Relaxed structures from a DFT study of the aqueous cleavage of the B-O bond of [B(OH)3-OSiH3]⁻ (a cluster model of borosilicate glass) by acid hydrolysis with H3O⁺; 3 further explicit waters

They can include metastable forms and fragments. Learned potentials proposed many of the starting structures.

The reactants' complex (1 B, 15 H, 8 O and 1 Si atoms, singlet), relaxed in B3LYP-D4 in a continuum of water:
25
pbc="F F F"
O -1.788 -0.264 -0.701
B -0.344 -0.106 -0.732
O 0.234 -0.07 -2.063
O 0.268 -1.362 -0.01
O 0.06 1.053 0.023
Si -0.62 2.539 0.105
O 2.913 0.323 -2.157
O -2.948 -0.345 1.747
O -0.624 -1.558 2.441
O 2.884 -1.311 0.011
H -2.104 -0.963 -1.291
H -0.038 -0.821 -2.611
H -0.064 -1.471 0.942
H -1.851 2.536 0.94
H 0.371 3.45 0.729
H -0.974 3.058 -1.242
H 1.924 0.247 -2.181
H 3.219 -0.871 0.808
H 3.093 1.26 -1.985
H -3.029 0.57 2.057
H -2.589 -0.273 0.824
H -0.803 -2.47 2.718
H -1.515 -1.134 2.333
H 1.281 -1.346 0.025
H 3.045 -0.671 -0.731

The products' complex (1 B, 15 H, 8 O and 1 Si atoms, singlet), relaxed in B3LYP-D4 in a continuum of water:
25
pbc="F F F"
O -0.578 -1.197 -2.637
B 0.271 -0.639 -1.63
O 1.567 -0.244 -2.129
O 0.401 -1.498 -0.47
O 0.868 1.68 0.952
Si 0.373 1.325 2.496
O -2.895 0.239 -0.367
O 3.1 0.84 -0.161
O -0.446 0.736 -1.161
O -1.885 -1.902 0.944
H -1.398 -1.554 -2.269
H 1.502 0.333 -2.904
H 1.087 -1.187 0.138
H -1.086 1.568 2.532
H 1.056 2.199 3.483
H 0.663 -0.093 2.827
H 1.778 1.386 0.641
H -2.669 -0.56 0.177
H -3.22 0.899 0.264
H 2.626 0.404 -0.918
H 3.56 0.122 0.301
H 0.015 1.145 -0.373
H -1.408 0.594 -0.879
H -1.031 -1.829 0.442
H -2.25 -2.767 0.704

An intermediate (1 B, 15 H, 8 O and 1 Si atoms, singlet), relaxed in B3LYP-D4 in a continuum of water:
25
pbc="F F F"
O -1.884 -0.476 0.747
B -1.122 -0.927 1.795
O -1.491 -0.457 3.038
O -0.064 -1.786 1.696
O 1.809 0.359 -0.782
Si 2.163 1.089 0.665
O -1.365 -1.273 -1.774
O 1.015 -2.25 -0.774
O -0.302 1.303 -2.125
O -1.774 2.205 -0.033
H -1.67 -0.84 -0.155
H -0.913 -0.78 3.744
H 0.24 -2.019 0.786
H 2.843 2.392 0.447
H 0.934 1.324 1.462
H 3.07 0.168 1.385
H -0.545 -1.785 -1.602
H 1.075 0.749 -1.335
H -1.038 -0.403 -2.087
H 1.692 -2.926 -0.926
H 1.466 -1.373 -0.835
H -0.213 1.924 -2.863
H -0.845 1.76 -1.43
H -1.852 1.31 0.367
H -1.228 2.709 0.59
